Relaxed structures from a DFT study of gaseous InEt(hmds); name: (bis(trimethylsilyl)amido)(ethyl)indium

They can include metastable forms and fragments. An ion may have rearranged or come apart. Learned potentials proposed many of the starting structures.

The neutral form of InEt(hmds) (8 C, 23 H, 1 In, 1 N and 2 Si atoms, doublet), relaxed in ωB97X-D3(BJ):
35
pbc="F F F"
In -0.918 0.141 2.146
C 0.866 2.632 1.734
C 0.149 1.924 2.881
H 1.473 3.481 2.096
H 1.539 1.951 1.189
H 0.155 3.033 0.994
H -0.575 2.577 3.394
H 0.852 1.551 3.643
C 0.136 -3.284 -0.145
Si 0.855 -1.571 0.114
C 2.084 -1.235 -1.26
C 1.768 -1.573 1.764
N -0.35 -0.364 0.206
Si -1.22 0.414 -1.039
C -0.153 1.578 -2.051
C -2.571 1.442 -0.214
C -2.022 -0.805 -2.216
H 0.922 -4.056 -0.169
H -0.567 -3.538 0.665
H -0.419 -3.335 -1.095
H 1.593 -1.272 -2.246
H 2.545 -0.24 -1.15
H 2.888 -1.989 -1.261
H 2.583 -2.314 1.77
H 1.101 -1.841 2.605
H 2.213 -0.587 1.979
H -0.759 2.117 -2.798
H 0.342 2.324 -1.41
H 0.633 1.027 -2.591
H -3.154 2.003 -0.961
H -3.282 0.81 0.344
H -2.151 2.192 0.48
H -2.618 -0.291 -2.988
H -1.255 -1.405 -2.733
H -2.683 -1.501 -1.676

The cation of InEt(hmds) (8 C, 23 H, 1 In, 1 N and 2 Si atoms, charge +1, singlet), relaxed in ωB97X-D3(BJ):
35
pbc="F F F"
In 1.356 -0.846 -0.109
C 3.968 -1.534 1.255
C 3.185 -1.85 -0.023
H 3.417 -1.823 2.163
H 4.219 -0.465 1.336
H 4.916 -2.093 1.255
H 3.734 -1.558 -0.931
H 2.952 -2.922 -0.113
C -2.377 0.076 2.004
Si -0.762 0.765 1.398
C 0.661 0.173 2.496
C -0.784 2.622 1.343
N -0.34 0.095 -0.162
Si -1.069 0.076 -1.753
C -1.298 1.802 -2.399
C -2.67 -0.866 -1.736
C 0.216 -0.85 -2.785
H -2.375 -1.025 2.015
H -3.208 0.408 1.362
H -2.59 0.429 3.025
H 0.722 -0.93 2.571
H 1.646 0.575 2.187
H 0.526 0.524 3.531
H 0.174 3.031 0.989
H -0.984 3.037 2.344
H -1.576 2.987 0.671
H -0.357 2.374 -2.385
H -1.671 1.783 -3.435
H -2.037 2.352 -1.795
H -3.415 -0.366 -1.099
H -3.094 -0.931 -2.751
H -2.537 -1.892 -1.358
H 1.19 -0.326 -2.834
H -0.115 -0.941 -3.832
H 0.375 -1.893 -2.446

The anion of InEt(hmds) (8 C, 23 H, 1 In, 1 N and 2 Si atoms, charge -1, singlet), relaxed in ωB97X-D3(BJ):
35
pbc="F F F"
In 0.035 0.631 -2.681
C 0.098 -2.515 -2.007
C -0.804 -1.512 -2.737
H -0.297 -3.552 -1.98
H 0.263 -2.202 -0.961
H 1.098 -2.575 -2.477
H -1.813 -1.514 -2.281
H -0.943 -1.818 -3.793
C 1.685 -0.641 1.856
Si 1.586 0.561 0.394
C 2.946 0.023 -0.801
C 2.129 2.243 1.071
N 0.084 0.586 -0.361
Si -1.411 0.563 0.41
C -1.491 1.67 1.948
C -2.776 1.196 -0.734
C -1.965 -1.149 0.991
H 0.966 -0.377 2.649
H 2.695 -0.64 2.302
H 1.457 -1.668 1.525
H 3.026 0.721 -1.651
H 2.735 -0.98 -1.209
H 3.927 -0.012 -0.296
H 2.136 2.987 0.257
H 3.14 2.203 1.513
H 1.429 2.6 1.844
H -2.497 1.646 2.401
H -1.257 2.714 1.683
H -0.768 1.349 2.716
H -2.558 2.222 -1.072
H -3.75 1.204 -0.216
H -2.879 0.56 -1.629
H -2.023 -1.843 0.138
H -1.249 -1.569 1.716
H -2.958 -1.109 1.473
